Relaxed point defects in OsMg17S18 (Pmmm)

Each is one defect in a periodic cell, named by the atoms that it adds and removes. Nearby atoms may have rearranged, and its site needn't be the most stable one. Unless it was free, the lattice is the bulk crystal's, which may come from another functional.

Mg in place of one S atom (Mg52Os3S53, charge -3, atomic moments summing to 0.8 μB), loosely relaxed in r2SCAN+rVV10:
108
Lattice="0 -10.9288 0 -11.016 0 0 0 0 -15.4749" pbc="T T T"
Os -11.012 -1.815 -14.402
Mg -9.119 -9.104 -13.238
S -7.296 -10.846 -13.057
S -3.679 -10.87 -12.999
Mg -5.495 -9.066 -12.962
Mg -1.791 -9.124 -12.951
Mg -5.488 -1.749 -13.034
S -10.985 -7.274 -12.925
S -3.635 -7.266 -12.89
S -7.335 -7.232 -12.87
Mg -5.49 -5.458 -12.945
Mg -9.184 -5.409 -12.918
Mg -1.785 -5.411 -12.91
S -3.682 -3.656 -12.852
S -7.295 -3.631 -12.894
S -10.96 -10.77 -12.841
S -10.992 -3.725 -12.807
Mg -8.994 -1.763 -12.816
Mg -2.006 -1.784 -12.829
Mg -10.979 -10.861 -10.374
Mg -7.352 -10.844 -10.37
Mg -10.983 -7.275 -10.354
Mg -11.001 -3.616 -10.366
S -5.51 -1.755 -10.355
Mg -3.665 -10.889 -10.345
S -9.148 -9.054 -10.275
S -5.488 -9.08 -10.328
S -1.847 -9.068 -10.299
Mg -7.344 -7.263 -10.332
Mg -3.656 -7.254 -10.333
S -1.828 -5.462 -10.274
S -9.149 -5.444 -10.274
S -5.494 -5.434 -10.301
Mg -7.32 -3.612 -10.332
Mg -3.661 -3.617 -10.33
S -9.136 -1.774 -10.286
S -1.839 -1.774 -10.29
S -11.006 -10.901 -7.751
S -11 -3.602 -7.759
S -7.321 -10.897 -7.73
S -3.664 -10.896 -7.732
Mg -9.157 -9.078 -7.739
Mg -5.498 -9.087 -7.74
Mg -1.824 -9.076 -7.745
S -11.003 -7.259 -7.734
S -7.311 -7.254 -7.732
S -3.671 -7.263 -7.733
Mg -9.161 -5.441 -7.745
Mg -5.495 -5.434 -7.74
Mg -1.82 -5.445 -7.745
S -7.323 -3.599 -7.735
S -3.667 -3.6 -7.738
Mg -9.156 -1.772 -7.726
Mg -5.504 -1.768 -7.746
Mg -1.824 -1.778 -7.732
Mg -10.982 -10.88 -5.157
S -9.155 -9.07 -5.174
S -5.484 -9.095 -5.161
S -1.838 -9.084 -5.174
Mg -7.326 -7.272 -5.162
Mg -3.671 -7.264 -5.156
S -1.818 -5.456 -5.194
S -9.159 -5.438 -5.191
S -5.497 -5.434 -5.186
Mg -11.001 -3.613 -5.193
Mg -3.664 -3.609 -5.15
S -9.152 -1.785 -5.154
S -1.828 -1.787 -5.164
Mg -7.353 -10.868 -5.091
Mg -3.662 -10.91 -5.116
Mg -10.987 -7.282 -5.148
Mg -7.322 -3.6 -5.139
S -5.509 -1.763 -5.138
S -10.981 -10.869 -2.652
S -10.989 -3.658 -2.687
S -3.662 -3.659 -2.655
Mg -1.828 -9.129 -2.555
S -10.99 -7.284 -2.58
S -3.658 -7.287 -2.613
S -7.302 -7.242 -2.639
Mg -9.126 -5.454 -2.601
Mg -1.849 -5.46 -2.608
Mg -5.487 -5.434 -2.552
S -7.322 -3.625 -2.595
S -7.298 -10.88 -2.457
S -3.656 -10.904 -2.488
Mg -5.486 -9.115 -2.52
Mg -9.187 -1.758 -2.491
Mg -5.476 -1.773 -2.483
Mg -1.78 -1.774 -2.51
Mg -9.069 -9.095 -2.311
Mg -11.012 -3.945 -0.206
Mg -10.636 -10.496 -0.103
S -2.032 -1.744 -0.102
S -8.956 -1.503 -0.05
Os -3.677 -10.912 -0.015
Os -7.783 -10.313 -0.042
S -5.518 -9.2 -0.004
S -1.897 -9.151 -0.026
Mg -7.434 -7.504 -0.02
Mg -3.738 -7.349 -0.012
Mg -0.008 -7.281 -0.001
S -9.104 -5.531 -0.037
S -5.534 -5.462 -0.011
S -1.881 -5.535 -0.036
Mg -3.641 -3.617 -0.021
Mg -7.307 -3.449 -0.002
S -5.326 -1.804 -0.019

Os in place of one S atom (Mg51Os4S53, charge +2), loosely relaxed in r2SCAN+rVV10:
108
Lattice="0 -10.9288 0 -11.016 0 0 0 0 -15.4749" pbc="T T T"
Os -3.672 -10.917 -15.463
S -5.421 -9.33 -15.472
S -1.924 -9.33 -15.47
Mg -3.674 -7.246 -15.472
S -5.526 -5.494 -15.472
S -1.82 -5.494 -15.472
S -9.179 -5.283 -15.465
Mg -7.272 -3.6 -15.472
Mg -0.07 -3.601 -15.472
S -9.182 -1.538 -15.467
Mg -10.882 -7.153 -15.434
Mg -7.481 -7.151 -15.432
S -7.306 -10.925 -13.04
S -0.041 -10.924 -13.042
S -3.673 -0.01 -13.007
Mg -9.18 -9.056 -12.854
Mg -5.493 -9.106 -12.885
Mg -1.853 -9.106 -12.883
S -7.333 -7.278 -12.907
S -3.672 -7.308 -12.933
S -0.013 -7.28 -12.908
Mg -5.505 -5.457 -12.887
Mg -1.841 -5.458 -12.888
Mg -9.181 -5.43 -12.882
S -3.673 -3.66 -12.898
S -7.342 -3.613 -12.924
S -0.003 -3.614 -12.924
Mg -9.182 -1.808 -12.898
Mg -5.481 -1.828 -12.911
Mg -1.865 -1.83 -12.913
S -9.181 -1.779 -10.352
Mg -7.331 -10.919 -10.273
Mg -3.672 -10.923 -10.301
Mg -0.014 -10.918 -10.274
S -9.18 -9.118 -10.346
S -5.51 -9.112 -10.333
S -1.836 -9.111 -10.333
Mg -7.337 -7.264 -10.312
Mg -3.673 -7.274 -10.317
Mg -0.008 -7.264 -10.311
S -5.508 -5.456 -10.322
S -1.837 -5.456 -10.322
S -9.181 -5.449 -10.327
Mg -7.342 -3.628 -10.322
Mg -3.672 -3.639 -10.319
Mg -0.004 -3.628 -10.322
S -5.511 -1.795 -10.341
S -1.834 -1.795 -10.342
Mg -9.18 -9.097 -7.767
S -7.343 -10.924 -7.742
S -3.672 -10.923 -7.733
S -0.002 -10.924 -7.743
Mg -5.501 -9.097 -7.736
Mg -1.844 -9.097 -7.736
S -11.014 -7.286 -7.737
S -7.346 -7.286 -7.737
S -3.672 -7.281 -7.734
Mg -9.18 -5.455 -7.734
Mg -5.511 -5.459 -7.737
Mg -1.834 -5.458 -7.737
S -11.012 -3.628 -7.733
S -7.348 -3.628 -7.733
S -3.672 -3.637 -7.734
Mg -9.18 -1.818 -7.737
Mg -5.501 -1.821 -7.739
Mg -1.842 -1.82 -7.738
S -9.18 -9.125 -5.195
Mg -7.336 -7.273 -5.158
Mg -3.672 -7.282 -5.154
Mg -0.009 -7.273 -5.159
Mg -3.673 -3.648 -5.153
Mg -7.322 -0.006 -5.213
Mg -3.672 0 -5.166
Mg -0.021 -0.004 -5.215
S -5.511 -9.116 -5.136
S -1.833 -9.115 -5.136
S -9.181 -5.466 -5.133
S -5.515 -5.47 -5.142
S -1.83 -5.468 -5.143
Mg -7.344 -3.636 -5.147
Mg -0.002 -3.634 -5.147
S -9.18 -1.786 -5.122
S -5.507 -1.806 -5.136
S -1.837 -1.805 -5.135
Mg -9.181 -9.126 -2.763
Mg -5.492 -9.123 -2.581
Mg -1.854 -9.122 -2.582
Mg -9.18 -5.454 -2.571
Mg -5.512 -5.477 -2.575
Mg -1.833 -5.479 -2.575
S -3.672 -3.676 -2.578
Mg -9.181 -1.828 -2.572
Mg -5.476 -1.847 -2.567
Mg -1.869 -1.848 -2.565
S -11.005 -7.326 -2.514
S -7.358 -7.325 -2.513
S -3.673 -7.317 -2.538
S -7.344 -3.634 -2.546
S 0 -3.636 -2.545
S -7.292 -0.031 -2.467
S -3.672 -0.019 -2.454
S -0.056 -0.03 -2.465
Os -9.178 -9.468 -0.096
Os -11.004 -10.728 -0.009
Os -7.354 -10.732 -0.007
Mg -3.671 -3.658 0
S -5.435 -1.777 -0.002
S -1.906 -1.781 -0.001

Os in place of one S atom (Mg51Os4S53, charge -2, atomic moments summing to 1.6 μB), loosely relaxed in r2SCAN+rVV10:
108
Lattice="0 -10.9288 0 -11.016 0 0 0 0 -15.4749" pbc="T T T"
S -9.21 -1.616 -15.473
Os -7.242 -0.013 -15.467
Mg -5.536 -9.116 -12.96
Mg -1.818 -9.114 -12.957
Mg -9.179 -8.999 -12.981
Mg -5.485 -1.803 -12.964
Mg -1.86 -1.803 -12.966
S -7.291 -0.032 -12.983
S -3.674 -0.002 -12.999
S -0.06 -0.022 -12.987
S -3.675 -7.303 -12.905
Mg -5.512 -5.46 -12.917
Mg -1.833 -5.464 -12.918
Mg -9.181 -5.447 -12.913
S -3.671 -3.677 -12.858
S -11.015 -3.622 -12.892
S -7.348 -3.617 -12.897
Mg -9.183 -1.756 -12.949
S -7.303 -7.226 -12.831
S -0.041 -7.231 -12.833
Mg -7.339 -10.915 -10.36
Mg -3.673 -10.922 -10.354
Mg -0.008 -10.911 -10.361
S -9.18 -9.111 -10.344
S -5.503 -9.112 -10.322
S -1.845 -9.111 -10.321
Mg -7.339 -7.271 -10.325
Mg -3.675 -7.282 -10.337
Mg -0.005 -7.271 -10.326
S -1.844 -5.45 -10.29
S -9.18 -5.437 -10.298
S -5.501 -5.446 -10.29
Mg -7.342 -3.62 -10.338
Mg -3.671 -3.632 -10.32
Mg -0.005 -3.622 -10.337
S -9.183 -1.788 -10.329
S -5.504 -1.8 -10.319
S -1.84 -1.799 -10.321
S -7.347 -10.913 -7.738
S -3.672 -10.917 -7.738
S 0 -10.912 -7.738
Mg -9.18 -9.107 -7.737
Mg -5.505 -9.106 -7.736
Mg -1.841 -9.105 -7.736
S -11.012 -7.282 -7.737
S -7.348 -7.283 -7.737
S -3.674 -7.284 -7.738
Mg -9.181 -5.44 -7.737
Mg -5.504 -5.448 -7.738
Mg -1.843 -5.448 -7.737
S -7.345 -3.616 -7.738
S -3.673 -3.616 -7.737
S -0.001 -3.617 -7.738
Mg -9.182 -1.796 -7.736
Mg -5.506 -1.798 -7.737
Mg -1.838 -1.798 -7.737
S -5.502 -9.112 -5.151
S -1.846 -9.109 -5.153
Mg -7.339 -7.271 -5.15
S -9.18 -5.435 -5.176
S -5.501 -5.447 -5.186
S -1.844 -5.448 -5.185
Mg -3.671 -3.632 -5.154
S -5.503 -1.801 -5.154
S -1.84 -1.798 -5.153
Mg -7.339 -10.914 -5.112
Mg -3.672 -10.92 -5.122
Mg -0.007 -10.91 -5.113
S -9.18 -9.11 -5.131
Mg -3.675 -7.282 -5.137
Mg -0.005 -7.27 -5.149
Mg -7.342 -3.619 -5.137
Mg -0.005 -3.621 -5.138
S -9.182 -1.787 -5.145
S -3.675 -7.301 -2.571
S -7.303 -7.223 -2.643
S -0.042 -7.229 -2.641
Mg -5.511 -5.458 -2.558
Mg -1.833 -5.462 -2.557
Mg -9.181 -5.444 -2.561
S -3.671 -3.676 -2.616
S -11.014 -3.621 -2.582
S -7.349 -3.615 -2.579
Mg -5.536 -9.115 -2.513
Mg -1.818 -9.112 -2.517
Mg -9.179 -8.993 -2.498
Mg -9.184 -1.753 -2.522
Mg -5.485 -1.802 -2.511
Mg -1.861 -1.803 -2.508
S -7.29 -0.03 -2.488
S -3.674 -0.001 -2.476
S -0.063 -0.023 -2.487
Os -0.103 -10.876 -0.001
Os -9.156 -9.559 -0.002
S -5.423 -9.396 0.001
S -1.945 -9.359 0
Mg -10.732 -7.427 0.001
Mg -7.621 -7.404 0
Mg -3.672 -7.35 -0.001
S -5.533 -5.555 0
S -1.801 -5.555 0
S -9.174 -5.314 0
Mg -3.665 -3.762 0.001
Mg -7.312 -3.58 0
Mg -0.025 -3.596 0
S -5.38 -1.917 0
S -1.945 -1.921 0.001
Os -3.666 -0.057 0.001

Os in place of one S atom (Mg51Os4S53, charge -4), loosely relaxed in r2SCAN+rVV10:
108
Lattice="0 -10.9288 0 -11.016 0 0 0 0 -15.4749" pbc="T T T"
Mg -7.666 -7.84 -15.453
Mg -3.732 -3.564 -15.462
S -1.979 -1.805 -15.453
S -5.554 -1.726 -15.468
Os -9.417 -9.837 -15.428
Os -3.743 -0.008 -15.402
S -2.206 -9.18 -15.172
Os -7.932 -0.444 -14.71
Mg -5.394 -9.042 -12.995
Mg -1.824 -1.765 -12.955
Mg -9.361 -1.747 -12.963
Mg -9.206 -9.207 -12.921
S -7.319 -7.261 -12.862
Mg -9.152 -5.488 -12.95
Mg -1.833 -5.471 -12.918
Mg -5.533 -5.448 -12.913
S -0.011 -3.659 -12.879
S -7.339 -3.628 -12.874
S -3.667 -3.637 -12.854
Mg -5.487 -1.775 -12.945
S -3.647 -0.027 -12.93
Mg -1.772 -9.134 -12.781
S -3.677 -7.219 -12.812
S -0.026 -7.248 -12.832
S -7.043 -10.767 -12.668
S -0.095 -0.016 -12.642
Mg -7.332 -3.624 -10.35
Mg -7.34 -10.906 -10.268
Mg -3.688 -10.925 -10.334
S -9.179 -9.075 -10.265
Mg -11.008 -7.265 -10.333
Mg -7.326 -7.294 -10.346
Mg -3.681 -7.253 -10.297
S -9.17 -5.447 -10.304
S -5.51 -5.442 -10.279
S -1.831 -5.44 -10.285
Mg -3.673 -3.631 -10.316
Mg 0.001 -3.624 -10.326
S -9.157 -1.823 -10.298
S -5.486 -1.819 -10.272
S -1.865 -1.834 -10.261
Mg -0.01 -0.004 -10.254
S -5.469 -9.08 -10.242
S -1.868 -9.078 -10.242
Mg -9.149 -5.441 -7.754
S -7.311 -3.627 -7.759
Mg -9.157 -1.832 -7.752
S -11.005 -10.915 -7.733
S -7.326 -10.917 -7.732
S -3.65 -10.912 -7.72
Mg -9.157 -9.075 -7.734
Mg -5.471 -9.084 -7.725
Mg -1.841 -9.084 -7.732
S -11.008 -7.261 -7.75
S -7.321 -7.268 -7.735
S -3.648 -7.251 -7.727
Mg -5.497 -5.451 -7.74
Mg -1.826 -5.433 -7.745
S -11.003 -3.631 -7.744
S -3.666 -3.644 -7.736
Mg -5.47 -1.811 -7.736
Mg -1.846 -1.823 -7.731
Mg -10.983 -10.907 -5.208
Mg -7.315 -10.916 -5.182
S -9.162 -9.076 -5.202
S -5.448 -9.084 -5.181
S -1.825 -9.089 -5.196
Mg -10.962 -7.23 -5.205
Mg -3.659 -7.25 -5.168
S -5.481 -5.457 -5.197
S -9.13 -5.424 -5.222
S -1.829 -5.43 -5.215
Mg -7.302 -3.625 -5.186
Mg -3.656 -3.625 -5.156
S -9.157 -1.84 -5.232
S -5.454 -1.817 -5.195
S -1.84 -1.81 -5.192
Mg -3.657 -10.922 -5.098
Mg -7.322 -7.284 -5.132
Mg -10.999 -3.621 -5.137
S -10.95 -7.132 -2.761
S -10.942 -0.234 -2.796
S -7.273 -0.011 -2.775
Mg -1.771 -8.891 -2.686
S -7.274 -3.678 -2.673
S -7.289 -7.275 -2.613
S -3.639 -7.23 -2.632
Mg -5.493 -5.466 -2.566
Mg -9.129 -5.441 -2.566
Mg -1.797 -5.428 -2.583
S -0.006 -3.67 -2.608
S -3.666 -3.617 -2.611
Mg -9.044 -1.795 -2.58
Mg -9.175 -9.177 -2.491
Mg -5.53 -9.157 -2.495
Mg -1.818 -1.818 -2.5
Mg -5.501 -1.733 -2.5
S -3.616 -10.874 -2.444
Os -0.487 -10.109 -0.798
S -9.121 -2.184 -0.193
Mg -10.882 -7.491 -0.074
S -5.365 -9.08 -0.015
Mg -3.707 -7.229 -0.012
S -9.164 -5.575 -0.014
S -1.79 -5.521 -0.009
S -5.457 -5.428 -0.006
Mg -7.287 -3.735 -0.023
Mg -0.045 -3.661 -0.011

Os in place of one S atom (Mg51Os4S53, charge +1, atomic moments summing to 0.9 μB), loosely relaxed in r2SCAN+rVV10:
108
Lattice="0 -10.9288 0 -11.016 0 0 0 0 -15.4749" pbc="T T T"
S -5.418 -9.327 -15.473
S -1.929 -9.328 -15.472
Mg -10.862 -7.204 -15.463
Mg -7.497 -7.206 -15.463
S -9.178 -5.293 -15.472
S -9.184 -1.579 -15.472
S -7.298 -0.013 -13.022
S -3.673 -0.004 -13.004
S -0.047 -0.013 -13.021
Mg -5.491 -9.111 -12.912
Mg -1.853 -9.111 -12.912
S -7.334 -7.28 -12.906
S -3.672 -7.295 -12.921
S -0.01 -7.281 -12.906
Mg -5.509 -5.462 -12.896
Mg -1.836 -5.463 -12.896
Mg -9.18 -5.438 -12.895
S -3.672 -3.664 -12.89
S -7.343 -3.622 -12.915
S -0.003 -3.624 -12.917
Mg -9.181 -1.808 -12.912
Mg -5.473 -1.822 -12.927
Mg -1.872 -1.823 -12.926
Mg -9.179 -9.068 -12.839
Mg -7.328 -10.919 -10.289
Mg -3.672 -10.921 -10.327
Mg -0.017 -10.919 -10.29
S -9.18 -9.118 -10.331
S -5.509 -9.109 -10.332
S -1.835 -9.109 -10.332
Mg -7.335 -7.267 -10.319
Mg -3.673 -7.276 -10.323
Mg -0.009 -7.266 -10.319
S -9.181 -5.451 -10.324
S -5.509 -5.455 -10.316
S -1.836 -5.455 -10.316
Mg -7.343 -3.626 -10.328
Mg -3.672 -3.637 -10.322
Mg -0.004 -3.626 -10.328
S -9.181 -1.78 -10.348
S -5.511 -1.797 -10.337
S -1.834 -1.798 -10.337
S -7.344 -10.92 -7.738
S -3.672 -10.92 -7.736
S 0 -10.919 -7.739
Mg -9.18 -9.098 -7.746
Mg -5.501 -9.097 -7.737
Mg -1.844 -9.098 -7.737
S -11.013 -7.284 -7.737
S -7.348 -7.284 -7.737
S -3.672 -7.28 -7.736
Mg -9.18 -5.451 -7.737
Mg -5.51 -5.456 -7.737
Mg -1.834 -5.454 -7.737
S -11.012 -3.623 -7.737
S -7.348 -3.623 -7.737
S -3.672 -3.63 -7.737
Mg -9.18 -1.81 -7.737
Mg -5.501 -1.812 -7.738
Mg -1.842 -1.812 -7.738
Mg -7.326 -10.923 -5.188
Mg -0.019 -10.923 -5.188
S -9.18 -9.12 -5.164
Mg -7.334 -7.269 -5.153
Mg -3.672 -7.279 -5.151
Mg -0.01 -7.268 -5.154
S -5.511 -5.459 -5.155
S -1.834 -5.458 -5.157
Mg -3.672 -3.639 -5.153
Mg -3.672 -10.923 -5.146
S -5.51 -9.111 -5.141
S -1.834 -9.11 -5.141
S -9.181 -5.455 -5.147
Mg -7.343 -3.628 -5.145
Mg -0.003 -3.628 -5.145
S -9.18 -1.782 -5.127
S -5.51 -1.801 -5.14
S -1.835 -1.8 -5.14
Mg -9.18 -9.085 -2.683
Mg -5.491 -9.115 -2.559
Mg -1.853 -9.115 -2.559
S -7.341 -7.291 -2.555
S -3.672 -7.298 -2.552
S -0.004 -7.291 -2.555
Mg -5.511 -5.466 -2.576
Mg -1.834 -5.467 -2.576
Mg -9.18 -5.444 -2.574
S -3.672 -3.668 -2.585
S -7.343 -3.627 -2.559
S -0.002 -3.629 -2.556
Mg -9.181 -1.812 -2.56
Mg -5.472 -1.827 -2.551
Mg -1.873 -1.828 -2.551
S -7.294 -0.021 -2.459
S -3.673 -0.006 -2.469
S -0.052 -0.022 -2.46
Os -7.341 -10.754 0.001
Os -0.007 -10.76 0.001
Os -9.183 -9.509 -0.033
Mg -3.672 -7.279 0.001
S -5.53 -5.512 0.001
S -1.814 -5.511 0.001
Mg -3.671 -3.674 0
Mg -7.277 -3.598 0.001
Mg -0.065 -3.597 0.001
S -5.427 -1.812 -0.002
S -1.919 -1.808 -0.002
Os -3.676 -0.012 0.002

Os in place of one S atom (Mg51Os4S53, charge -1, atomic moments summing to 0.9 μB), loosely relaxed in r2SCAN+rVV10:
108
Lattice="0 -10.9288 0 -11.016 0 0 0 0 -15.4749" pbc="T T T"
S -5.414 -9.367 -15.464
S -1.936 -9.36 -15.464
Mg -10.757 -7.363 -15.461
Mg -7.606 -7.359 -15.461
Mg -3.674 -7.328 -15.469
S -5.536 -5.545 -15.473
S -1.807 -5.544 -15.472
S -9.178 -5.314 -15.468
Mg -7.296 -3.605 -15.472
Mg -0.045 -3.604 -15.472
Os -3.673 -0.041 -15.472
Os -7.283 -10.86 -15.428
Os -0.067 -10.852 -15.432
S -9.188 -1.615 -15.445
Mg -9.18 -9.036 -13.022
Mg -5.48 -1.81 -12.952
Mg -1.866 -1.81 -12.953
S -7.292 -0.022 -12.989
S -3.674 -0.005 -12.999
S -0.054 -0.02 -12.99
Mg -5.516 -9.113 -12.933
Mg -1.831 -9.114 -12.932
S -3.672 -7.298 -12.904
S -7.315 -7.246 -12.865
S -0.03 -7.248 -12.866
Mg -5.511 -5.463 -12.911
Mg -1.833 -5.464 -12.911
Mg -9.181 -5.44 -12.901
S -3.672 -3.67 -12.875
S -7.343 -3.621 -12.898
S -0.004 -3.623 -12.899
Mg -9.181 -1.779 -12.915
S -9.18 -9.115 -10.354
Mg -7.34 -10.911 -10.333
Mg -3.673 -10.923 -10.341
Mg -0.006 -10.91 -10.333
S -5.504 -9.111 -10.322
S -1.842 -9.111 -10.321
Mg -7.344 -7.278 -10.33
Mg -3.673 -7.281 -10.328
Mg 0 -7.278 -10.33
S -5.506 -5.452 -10.301
S -1.839 -5.454 -10.301
S -9.181 -5.444 -10.307
Mg -7.34 -3.625 -10.331
Mg -3.672 -3.635 -10.324
Mg -0.006 -3.625 -10.331
S -9.181 -1.79 -10.328
S -5.508 -1.799 -10.325
S -1.838 -1.799 -10.326
Mg -9.181 -9.104 -7.759
S -7.346 -10.916 -7.736
S -3.673 -10.919 -7.736
S 0.001 -10.915 -7.736
Mg -5.504 -9.104 -7.734
Mg -1.841 -9.104 -7.734
S -11.013 -7.284 -7.74
S -7.348 -7.284 -7.74
S -3.672 -7.283 -7.735
Mg -5.507 -5.453 -7.738
Mg -1.839 -5.452 -7.738
Mg -9.18 -5.447 -7.736
S -7.346 -3.621 -7.735
S -3.673 -3.623 -7.74
S 0.001 -3.622 -7.736
Mg -9.181 -1.802 -7.731
Mg -5.506 -1.804 -7.739
Mg -1.839 -1.804 -7.739
S -9.181 -9.109 -5.156
S -5.505 -5.452 -5.174
S -1.84 -5.453 -5.174
S -9.181 -5.448 -5.164
Mg -3.672 -3.637 -5.156
S -5.504 -1.804 -5.153
S -1.841 -1.803 -5.153
Mg -7.336 -10.92 -5.128
Mg -3.673 -10.922 -5.13
Mg -0.009 -10.919 -5.128
S -5.504 -9.113 -5.148
S -1.842 -9.112 -5.148
Mg -7.333 -7.271 -5.15
Mg -3.673 -7.284 -5.137
Mg -0.012 -7.27 -5.149
Mg -7.345 -3.624 -5.136
Mg -0.002 -3.623 -5.136
S -9.181 -1.791 -5.139
Mg -9.179 -9.004 -2.623
S -3.672 -7.305 -2.559
S -7.305 -7.245 -2.604
S -0.038 -7.247 -2.603
Mg -5.509 -5.463 -2.562
Mg -1.835 -5.465 -2.561
Mg -9.18 -5.445 -2.563
S -3.671 -3.675 -2.605
S -11.011 -3.625 -2.568
S -7.35 -3.623 -2.568
Mg -5.517 -9.124 -2.525
Mg -1.829 -9.124 -2.526
Mg -9.18 -1.764 -2.523
Mg -5.486 -1.811 -2.535
Mg -1.859 -1.812 -2.534
S -7.291 -0.029 -2.486
S -3.674 -0.006 -2.472
S -0.056 -0.029 -2.484
Os -9.179 -9.553 -0.09
Mg -3.671 -3.734 -0.004
S -5.404 -1.876 -0.009
S -1.941 -1.875 -0.009

Os in place of one S atom (Mg51Os4S53, charge -3, atomic moments summing to 0.8 μB), loosely relaxed in r2SCAN+rVV10:
108
Lattice="0 -10.9288 0 -11.016 0 0 0 0 -15.4749" pbc="T T T"
Os -9.391 -9.763 -15.465
S -5.425 -9.171 -15.456
Mg -3.742 -7.263 -15.468
Mg -3.703 -3.609 -15.464
S -5.509 -1.762 -15.465
S -1.965 -1.813 -15.457
Os -3.72 -0.028 -15.407
S -2.208 -9.188 -15.164
Os -7.799 -0.32 -14.88
Mg -1.804 -1.766 -12.955
Mg -9.241 -1.731 -12.999
Mg -9.237 -9.125 -12.925
Mg -5.43 -9.062 -12.949
S -7.331 -7.269 -12.872
Mg -9.163 -5.475 -12.934
Mg -5.523 -5.457 -12.905
Mg -1.835 -5.467 -12.91
S -11.004 -3.643 -12.888
S -7.337 -3.623 -12.874
S -3.659 -3.647 -12.858
Mg -5.466 -1.814 -12.919
S -3.662 -0.03 -12.935
Mg -1.761 -9.153 -12.776
S -3.687 -7.237 -12.82
S -0.032 -7.245 -12.836
S -7.122 -10.84 -12.687
S -0.028 -0.031 -12.691
S -9.171 -9.079 -10.277
S -5.481 -9.097 -10.264
S -1.858 -9.091 -10.256
Mg -11.008 -7.264 -10.326
Mg -7.33 -7.29 -10.338
Mg -3.68 -7.261 -10.304
S -9.17 -5.45 -10.305
S -5.511 -5.448 -10.285
S -1.83 -5.444 -10.29
Mg -11.012 -3.624 -10.331
Mg -7.332 -3.63 -10.335
Mg -3.667 -3.636 -10.315
S -9.152 -1.832 -10.299
S -5.486 -1.82 -10.275
S -1.857 -1.83 -10.276
Mg -11.008 -0.014 -10.278
Mg -3.68 -0.004 -10.323
Mg -7.35 -10.922 -10.241
S -11.008 -7.266 -7.75
Mg -9.152 -5.443 -7.75
S -11.003 -10.917 -7.742
S -7.326 -10.92 -7.718
S -3.654 -10.915 -7.722
Mg -9.159 -9.08 -7.737
Mg -5.477 -9.09 -7.725
Mg -1.838 -9.09 -7.736
S -7.322 -7.272 -7.736
S -3.654 -7.26 -7.733
Mg -5.497 -5.453 -7.738
Mg -1.827 -5.437 -7.744
S -11.005 -3.633 -7.745
S -7.312 -3.63 -7.749
S -3.665 -3.643 -7.739
Mg -9.159 -1.834 -7.746
Mg -5.473 -1.815 -7.731
Mg -1.841 -1.821 -7.735
Mg -10.989 -10.907 -5.214
Mg -7.319 -10.921 -5.161
S -9.163 -9.078 -5.198
S -5.458 -9.092 -5.17
S -1.828 -9.089 -5.195
Mg -3.666 -7.257 -5.162
Mg -10.971 -7.231 -5.207
S -5.485 -5.457 -5.189
S -9.135 -5.426 -5.214
S -1.835 -5.434 -5.206
Mg -7.306 -3.627 -5.173
Mg -3.657 -3.627 -5.159
S -9.161 -1.837 -5.217
S -5.459 -1.817 -5.182
S -1.839 -1.808 -5.186
Mg -3.657 -10.923 -5.107
Mg -7.321 -7.282 -5.141
Mg -11.003 -3.623 -5.141
S -10.965 -7.132 -2.754
S -10.953 -0.209 -2.779
Mg -1.781 -8.91 -2.688
S -7.291 -0.021 -2.727
S -7.289 -7.273 -2.611
S -3.653 -7.25 -2.607
Mg -5.494 -5.464 -2.569
Mg -9.136 -5.442 -2.579
Mg -1.809 -5.43 -2.582
S -11.013 -3.659 -2.591
S -7.289 -3.669 -2.643
S -3.669 -3.624 -2.607
Mg -9.079 -1.809 -2.579
Mg -5.53 -9.165 -2.493
Mg -9.18 -9.137 -2.538
Mg -1.826 -1.821 -2.508
Mg -5.494 -1.743 -2.513
S -3.614 -10.879 -2.443
Os -0.459 -10.089 -0.769
Mg -10.911 -7.438 -0.081
S -9.114 -2.108 -0.129
Mg -7.653 -7.7 -0.011
S -9.181 -5.525 -0.014
S -5.482 -5.455 -0.001
S -1.803 -5.528 -0.006
Mg -7.293 -3.735 -0.012
Mg -0.063 -3.644 0.002
